Relaxed surfaces of AgTeRb (P4/nmm)

Miller indices refer to the conventional cell with roughly a = 4.8 Å, c = 8.0 Å. A slab's termination, or an adsorbate's site, needn't be the most stable one. Unless it was free, the lattice is the bulk crystal's, which may come from another functional.

A (001) slab (4 Ag, 4 Rb and 4 Te atoms), relaxed in r2SCAN+rVV10:
12
Lattice="4.7663 0 0 0 4.7663 0 0 0 29.3359" pbc="T T F"
Rb 3.575 3.575 7.749
Te 1.192 1.192 8.84
Ag 3.575 1.192 10.53
Ag 1.192 3.575 10.53
Te 3.575 3.575 12.214
Rb 1.192 1.192 13.332
Rb 3.575 3.575 16.004
Te 1.192 1.192 17.122
Ag 3.575 1.192 18.806
Ag 1.192 3.575 18.806
Te 3.575 3.575 20.495
Rb 1.192 1.192 21.587

A (111) slab (10 Ag, 10 Rb and 10 Te atoms), relaxed in r2SCAN+rVV10 with the first 10 atoms held:
30
Lattice="6.7406 0 0 3.3703 8.673 0 0 0 30.1478" pbc="T T F"
Rb 3.37 2.891 12.463
Te 6.741 3.882 12.882
Te 3.37 6.916 14.161
Rb 6.741 7.907 14.579
Ag 5.055 4.744 15.074
Ag 8.426 4.744 15.074
Rb 6.741 1.581 15.569
Te 3.37 2.572 15.987
Te 6.741 5.606 17.266
Rb 3.37 6.597 17.684
Rb 3.37 1.495 7.709
Te 6.741 0.561 7.774
Rb 6.741 4.108 9.026
Ag 4.782 7.299 9.203
Ag 8.7 7.299 9.203
Te 3.37 4.851 9.566
Te 6.741 8.106 10.979
Rb 6.741 0.666 11.465
Ag 4.905 5.973 11.86
Ag 8.576 5.973 11.86
Ag 1.835 3.515 18.288
Ag 4.905 3.515 18.288
Rb 3.37 0.149 18.682
Te 6.741 1.382 19.169
Te 3.37 4.637 20.582
Ag 1.959 2.189 20.945
Ag 4.782 2.189 20.945
Rb 6.741 5.38 21.122
Te 3.37 0.254 22.374
Rb 3.37 7.993 22.439

A (110) slab (20 Ag, 20 Rb and 20 Te atoms), relaxed in r2SCAN+rVV10 with the first 32 atoms held:
60
Lattice="7.9914 0 0 0 13.4812 0 0 0 32.7515" pbc="T T F"
Te 1.646 0 13.005
Rb 5.269 0 13.005
Rb 2.722 3.37 13.005
Te 6.345 3.37 13.005
Te 1.646 6.741 13.005
Rb 5.269 6.741 13.005
Rb 2.722 10.111 13.005
Te 6.345 10.111 13.005
Ag 0 1.685 14.691
Ag 0 5.055 14.691
Ag 0 8.426 14.691
Ag 0 11.796 14.691
Rb 2.722 0 16.376
Te 6.345 0 16.376
Te 1.646 3.37 16.376
Rb 5.269 3.37 16.376
Rb 2.722 6.741 16.376
Te 6.345 6.741 16.376
Te 1.646 10.111 16.376
Rb 5.269 10.111 16.376
Ag 0 1.685 18.061
Ag 0 5.055 18.061
Ag 0 8.426 18.061
Ag 0 11.796 18.061
Te 1.646 0 19.746
Rb 5.269 0 19.746
Rb 2.722 3.37 19.746
Te 6.345 3.37 19.746
Te 1.646 6.741 19.746
Rb 5.269 6.741 19.746
Rb 2.722 10.111 19.746
Te 6.345 10.111 19.746
Te 6.019 0.001 7.867
Ag 0.031 1.475 8.695
Rb 1.911 6.741 8.694
Ag 0.031 12.007 8.695
Rb 5.382 3.491 9.151
Rb 5.382 9.991 9.154
Rb 2.982 0 9.607
Te 1.706 3.326 9.553
Te 6.336 6.741 9.576
Te 1.707 10.156 9.552
Ag 7.972 5.122 11.23
Ag 7.971 8.362 11.231
Ag 0.184 1.936 11.516
Ag 0.184 11.543 11.516
Ag 7.807 1.434 21.235
Ag 7.807 5.308 21.236
Ag 0.02 8.489 21.521
Ag 0.019 11.73 21.521
Rb 5.01 3.37 23.145
Te 6.285 0.044 23.198
Te 6.285 6.696 23.2
Te 1.655 10.111 23.175
Rb 2.61 6.86 23.598
Rb 2.61 13.36 23.601
Ag 7.961 1.896 24.056
Ag 7.961 4.844 24.057
Rb 6.08 10.11 24.058
Te 1.972 3.37 24.885

A (112) slab (10 Ag, 10 Rb and 10 Te atoms), relaxed in r2SCAN+rVV10:
30
Lattice="6.7406 0 0 0 10.4546 0 0 0 27.139" pbc="T T F"
Rb 0 3.129 7.623
Te 3.37 8.255 7.975
Te 3.37 3.548 8.304
Rb 0 9.107 8.391
Ag 1.969 5.974 8.771
Ag 4.772 5.974 8.771
Rb 3.37 0.613 10.379
Te 0 6.192 10.702
Ag 1.874 3.846 10.815
Ag 4.866 3.846 10.815
Te 0 1.613 11.052
Rb 3.37 7.197 11.567
Rb 0 9.097 13.118
Te 3.37 4.007 13.291
Ag 1.509 1.763 13.57
Ag 5.232 1.763 13.57
Te 3.37 9.972 13.848
Rb 0 4.883 14.021
Rb 3.37 6.783 15.572
Te 0 1.912 16.087
Ag 1.874 10.134 16.324
Ag 4.866 10.134 16.324
Te 0 7.788 16.437
Rb 3.37 2.912 16.76
Ag 1.969 8.005 18.369
Ag 4.772 8.005 18.369
Rb 0 4.872 18.748
Te 3.37 10.432 18.835
Te 3.37 5.725 19.164
Rb 0 0.397 19.516

A (001) slab (6 Ag, 6 Rb and 6 Te atoms), relaxed in r2SCAN+rVV10 with the first 6 atoms held:
18
Lattice="4.7663 0 0 0 4.7663 0 0 0 37.3273" pbc="T T F"
Rb 3.575 3.575 15.941
Te 1.192 1.192 17.018
Ag 3.575 1.192 18.664
Ag 1.192 3.575 18.664
Te 3.575 3.575 20.31
Rb 1.192 1.192 21.386
Rb 3.575 3.575 7.665
Te 1.192 1.192 8.754
Ag 3.575 1.192 10.441
Ag 1.192 3.575 10.441
Te 3.575 3.575 12.124
Rb 1.192 1.192 13.236
Rb 3.575 3.575 24.091
Te 1.192 1.192 25.204
Ag 3.575 1.192 26.886
Ag 1.192 3.575 26.886
Te 3.575 3.575 28.573
Rb 1.192 1.192 29.663
